Relaxed surfaces of CaNb2O6 (Pbcn)

Miller indices refer to the conventional cell with roughly a = 15.0 Å, b = 5.8 Å, c = 5.2 Å. A slab's termination, or an adsorbate's site, needn't be the most stable one. Unless it was free, the lattice is the bulk crystal's, which may come from another functional.

A (010) slab (8 Ca, 16 Nb and 48 O atoms), relaxed in r2SCAN:
72
Lattice="5.2171 0 0 0 15.0019 0 0 0 25.7833" pbc="T T F"
O 0.327 1.58 7.449
O 2.281 13.422 7.449
O 4.781 6.005 7.674
O 3.045 8.997 7.674
O 2.959 3.609 7.883
O 4.867 11.393 7.883
Ca 1.304 7.501 8.363
Nb 1.448 2.485 8.48
Nb 1.16 12.517 8.48
Ca 3.913 0 8.671
Nb 4.008 4.933 8.854
Nb 3.817 10.069 8.854
O 0.401 3.803 9.369
O 2.208 11.198 9.369
O 2.213 1.208 9.501
O 2.493 5.958 9.478
O 0.116 9.044 9.478
O 0.395 13.794 9.501
O 5.118 6.01 10.396
O 2.707 8.991 10.396
O 4.758 1.391 10.542
O 3.068 13.611 10.542
O 3.088 3.825 10.769
O 4.738 11.177 10.769
Nb 1.416 5.064 11.061
Nb 1.192 9.937 11.061
Ca 1.304 0 11.323
Ca 3.913 7.501 11.659
Nb 4.112 2.511 11.784
Nb 3.714 12.491 11.784
O 0.531 3.715 12.133
O 2.078 11.287 12.133
O 2.06 6.221 12.26
O 0.549 8.781 12.26
O 2.649 1.512 12.515
O 5.176 13.49 12.515
O 0.041 1.512 13.268
O 2.568 13.49 13.268
O 4.668 6.221 13.523
O 3.157 8.781 13.523
O 3.139 3.715 13.65
O 4.686 11.287 13.65
Nb 1.503 2.511 14
Nb 1.105 12.491 14
Ca 1.304 7.501 14.124
Ca 3.913 0 14.46
Nb 4.025 5.064 14.722
Nb 3.801 9.937 14.722
O 0.479 3.825 15.014
O 2.129 11.177 15.014
O 2.149 1.391 15.241
O 0.459 13.611 15.241
O 2.51 6.01 15.388
O 0.099 8.991 15.388
O 4.822 1.208 16.282
O 5.101 5.958 16.306
O 2.724 9.044 16.306
O 3.004 13.794 16.282
O 3.009 3.803 16.414
O 4.817 11.198 16.414
Nb 1.4 4.933 16.929
Nb 1.209 10.069 16.929
Ca 1.304 0 17.112
Nb 4.057 2.485 17.303
Nb 3.769 12.517 17.303
Ca 3.913 7.501 17.421
O 0.35 3.609 17.9
O 2.258 11.393 17.9
O 2.172 6.005 18.109
O 0.436 8.997 18.109
O 2.936 1.58 18.334
O 4.89 13.422 18.334

A (311) slab (16 Ca, 32 Nb and 96 O atoms), relaxed in r2SCAN:
144
Lattice="7.7898 0 0 2.6922 18.9774 0 0 0 27.5212" pbc="T T F"
O 7.941 11.239 7.413
O 7.806 14.181 8.033
O 9.611 16.573 7.996
O 0.362 1.615 8.166
O 1.352 4.064 8.255
O 5.418 0.94 8.355
O 8.46 7.043 8.416
O 5.271 10.462 8.425
O 4.982 13.386 8.403
O 2.594 10.552 8.705
O 5.858 16.261 8.709
O 2.672 0.553 8.899
O 6.048 6.129 8.924
Nb 8.6 11.566 8.948
Nb 4.122 11.715 8.944
O 2.25 13.017 8.869
Nb 2.027 2.226 9.027
Nb 8.003 5.348 8.995
Ca 6.458 8.528 9.044
Nb 9.547 15.028 8.978
Ca 7.66 17.727 8.993
Nb 6.348 14.527 9.107
Ca 3.863 17.571 9.14
O 6.492 3.687 9.162
Nb 6.656 1.721 9.308
O 3.715 3.261 9.291
Ca 2.394 8.339 9.274
Nb 4.74 4.865 9.593
O 3.427 6.126 9.67
O 8.152 9.764 9.865
O 3.239 15.509 9.969
O 7.194 12.425 10.079
O 8.146 15.534 10.135
O 9.901 18.918 10.233
O 4.531 8.807 10.539
O 1.119 2.286 10.671
O 8.446 5.457 10.746
O 4.279 11.838 10.829
O 5.871 14.348 11.065
O 5.816 1.898 11.263
O 7.541 18.169 11.305
O 4.776 17.744 11.389
O 5.021 4.647 11.455
O 1.9 8.202 11.504
O 6.901 8.124 11.748
O 1.611 11.137 11.651
Ca 2.694 6.066 11.919
Nb 8.406 9.418 11.861
Nb 6.308 12.56 11.861
O 6.422 10.567 12.129
O 2.402 13.879 12.107
Ca 4.111 15.508 12.08
Nb 9.389 18.676 12.095
Nb 5.107 9.031 12.213
Nb 4.514 2.812 12.275
O 3.223 1.324 12.359
Ca 6.909 5.895 12.372
Nb 2.987 12.219 12.394
Ca 8.264 15.323 12.381
O 9.928 17.009 12.36
O 2.74 3.79 12.474
Nb 6.052 18.313 12.492
Nb 1.239 2.546 12.645
O 0.27 0.801 12.949
O 7.718 3.724 12.932
O 4.573 7.232 12.924
O 7.594 13.169 12.943
O 4.8 12.826 13.095
O 3.774 10.042 13.183
O 6.412 16.481 13.248
O 1.079 6.45 13.594
O 8.114 18.928 13.687
O 8.554 9.541 13.834
O 5.108 3.041 13.927
O 2.466 11.987 14.273
O 5.104 18.426 14.338
O 4.079 15.643 14.427
O 1.613 2.259 14.597
O 6.258 5.767 14.589
O 5.916 8.69 14.572
O 9.074 15.299 14.578
Nb 4.948 6.945 14.876
O 3.446 5.701 15.047
Nb 2.826 10.156 15.029
Ca 7.067 3.596 15.149
Ca 8.404 13.145 15.14
Nb 5.891 16.25 15.127
Nb 1.672 6.68 15.246
O 2.963 8.167 15.162
O 6.74 11.459 15.161
Nb 1.079 0.46 15.308
Nb 7.279 9.793 15.426
Ca 4.767 12.961 15.442
O 6.476 14.589 15.414
O 10.246 17.901 15.392
Ca 3.492 3.425 15.603
Nb 5.57 0.073 15.66
Nb 2.57 15.908 15.66
O 7.075 1.367 15.774
O 7.267 17.332 15.87
O 4.286 1.289 16.017
O 1.165 4.844 16.066
O 4.103 10.725 16.133
O 9.128 10.3 16.216
O 8.16 7.593 16.258
O 3.008 14.12 16.456
O 4.599 16.63 16.692
O 5.53 4.034 16.775
O 5.067 7.205 16.85
O 1.655 0.684 16.982
O 6.768 9.551 17.288
O 8.522 12.934 17.386
O 9.475 16.043 17.442
O 5.639 12.96 17.552
O 8.516 18.704 17.657
O 2.759 3.365 17.851
Nb 1.446 4.626 17.928
Ca 3.792 1.152 18.247
O 2.472 6.23 18.23
Nb 7.32 7.77 18.213
O 7.484 5.804 18.359
Ca 5.015 10.897 18.381
Nb 2.53 13.941 18.414
Ca 7.518 0.963 18.477
Nb 5.973 4.143 18.526
Nb 4.159 7.265 18.494
Ca 9.009 10.741 18.528
Nb 7.121 13.44 18.543
O 7.928 3.362 18.598
O 3.514 8.938 18.622
Nb 4.757 16.753 18.577
Nb 8.068 16.903 18.574
O 6.628 15.452 18.653
O 3.021 12.208 18.813
O 6.284 17.916 18.816
O 5.516 2.448 19.105
O 3.896 15.082 19.118
O 3.607 18.007 19.096
O 8.558 8.551 19.167
O 4.834 5.427 19.267
O 5.824 7.876 19.355
O 7.057 11.895 19.525
O 8.862 14.288 19.488
O 8.727 17.229 20.109

A (110) slab (8 Ca, 16 Nb and 48 O atoms), relaxed in r2SCAN:
72
Lattice="5.2171 0 0 0 16.0786 0 0 0 25.7035" pbc="T T F"
O 2.856 7.568 7.433
O 4.97 15.607 7.433
O 0.46 2.176 8.406
O 4.85 4.959 8.448
O 2.149 10.215 8.406
O 2.976 12.998 8.448
Nb 4.384 0.818 8.499
Nb 3.442 8.858 8.499
Ca 1.325 6.459 8.769
Ca 1.283 14.499 8.769
O 2.546 0.307 8.94
O 0.063 8.346 8.94
O 3.256 2.657 9.546
O 4.569 10.696 9.546
Nb 4.282 4.299 9.973
Nb 3.544 12.338 9.973
O 0.046 0.258 10.075
Nb 1.603 1.738 10.095
O 2.562 8.297 10.075
Nb 1.006 9.778 10.095
O 2.692 5.356 10.254
O 5.134 13.395 10.254
O 0.687 3.319 10.795
O 1.922 11.359 10.795
O 0.096 5.773 11.016
O 2.513 13.812 11.016
O 2.105 0.991 11.678
O 0.504 9.03 11.678
Ca 3.961 7.53 11.824
Ca 3.865 15.569 11.824
Nb 1.601 5.027 12.028
Nb 1.008 13.066 12.028
O 3.286 3.884 12.23
O 4.539 11.923 12.23
O 2.098 6.577 12.772
O 0.51 14.616 12.772
O 4.707 1.462 12.931
O 3.119 9.502 12.931
O 0.678 4.155 13.473
O 1.931 12.194 13.473
Nb 4.209 3.012 13.675
Nb 3.616 11.052 13.675
Ca 1.352 0.509 13.88
Ca 1.256 8.548 13.88
O 4.713 7.048 14.026
O 3.112 15.087 14.026
O 2.704 2.267 14.687
O 5.121 10.306 14.687
O 3.295 4.72 14.908
O 4.531 12.759 14.908
O 0.083 2.683 15.449
O 2.525 10.723 15.449
Nb 4.211 6.301 15.609
O 2.655 7.782 15.629
Nb 3.614 14.34 15.609
O 5.171 15.821 15.629
Nb 1.673 3.74 15.731
Nb 0.935 11.78 15.731
O 0.648 5.382 16.158
O 1.961 13.422 16.158
O 5.154 7.732 16.763
O 2.671 15.772 16.763
Ca 3.934 1.58 16.935
Ca 3.892 9.619 16.935
Nb 1.775 7.221 17.204
Nb 0.833 15.26 17.204
O 2.242 3.081 17.256
O 3.069 5.863 17.297
O 0.367 11.12 17.256
O 4.757 13.903 17.297
O 0.248 0.471 18.271
O 2.361 8.51 18.271

A (310) slab (12 Ca, 24 Nb and 72 O atoms), relaxed in r2SCAN:
108
Lattice="5.2171 0 0 0 22.9397 0 0 0 25.6962" pbc="T T F"
O 0.995 7.509 6.806
O 1.614 18.979 6.806
O 1.479 4.526 7.189
O 1.13 15.996 7.189
O 0.079 1.508 7.449
O 2.53 12.978 7.449
Nb 0.953 6.205 7.926
Nb 1.656 17.675 7.926
Nb 1.193 2.778 8.081
Nb 1.415 14.248 8.081
Ca 1.384 11.107 8.161
Ca 1.224 22.577 8.161
O 2.56 1.609 8.386
O 0.048 13.079 8.386
O 4.389 5.921 8.532
O 2.997 9.469 8.521
O 3.436 17.391 8.532
O 4.829 20.939 8.521
O 1.906 6.663 9.547
O 0.703 18.133 9.547
O 0.461 3.175 9.702
O 2.147 14.645 9.702
O 5.18 10.633 9.919
O 2.646 22.103 9.919
Ca 3.943 1.785 10.157
Nb 3.595 9.568 10.173
Ca 3.883 13.255 10.157
Nb 4.23 21.038 10.173
O 3.031 4.025 10.259
Nb 3.597 5.721 10.281
O 4.794 15.495 10.259
Nb 4.229 17.191 10.281
O 2.512 11.355 10.401
O 0.097 22.824 10.401
O 4.537 7.896 10.557
O 3.289 19.366 10.557
O 1.937 9.008 11.279
O 0.671 20.478 11.279
O 5.112 5.576 11.458
O 2.713 17.045 11.458
O 2.14 1.399 11.609
Nb 0.993 7.358 11.626
Nb 1.013 11.177 11.648
O 0.468 12.868 11.609
Nb 1.616 18.828 11.626
Nb 1.595 22.647 11.648
Ca 1.297 3.698 11.828
Ca 1.312 15.167 11.828
O 2.506 6.183 11.962
O 0.103 17.653 11.962
O 4.758 2.254 12.386
O 4.542 10.248 12.357
O 3.068 13.724 12.386
O 3.284 21.718 12.357
O 0.459 7.556 13.31
O 1.933 11.033 13.339
O 2.15 19.026 13.31
O 0.675 22.502 13.339
O 2.711 3.628 13.734
O 5.115 15.097 13.734
Ca 3.92 6.113 13.868
Ca 3.906 17.583 13.868
Nb 3.622 10.104 14.048
Nb 4.204 21.573 14.048
Nb 4.224 2.453 14.07
O 3.077 8.412 14.087
Nb 3.601 13.922 14.07
O 4.749 19.882 14.087
O 0.105 4.235 14.238
O 2.504 15.705 14.238
O 3.28 0.803 14.418
O 4.546 12.273 14.418
O 0.68 1.915 15.139
O 1.928 13.385 15.139
O 5.121 9.926 15.296
O 2.705 21.396 15.296
Nb 1.62 4.09 15.415
O 2.186 5.786 15.437
Nb 0.988 15.56 15.415
O 0.423 17.256 15.437
Nb 1.622 0.242 15.523
Ca 1.274 8.025 15.539
Nb 0.987 11.712 15.523
Ca 1.334 19.495 15.539
O 2.571 10.648 15.778
O 0.037 22.117 15.778
O 4.756 6.636 15.994
O 3.07 18.106 15.994
O 3.311 3.148 16.15
O 4.514 14.618 16.15
O 2.22 0.342 17.175
O 0.828 3.89 17.164
O 0.388 11.811 17.175
O 1.781 15.36 17.164
O 2.657 8.202 17.311
O 5.169 19.672 17.311
Ca 3.993 10.174 17.535
Ca 3.833 21.644 17.535
Nb 4.024 7.033 17.615
Nb 3.802 18.503 17.615
Nb 4.264 3.606 17.77
Nb 3.561 15.075 17.77
O 5.138 8.303 18.247
O 2.687 19.773 18.247
O 3.738 5.285 18.507
O 4.087 16.755 18.507
O 4.222 2.302 18.89
O 3.603 13.771 18.89
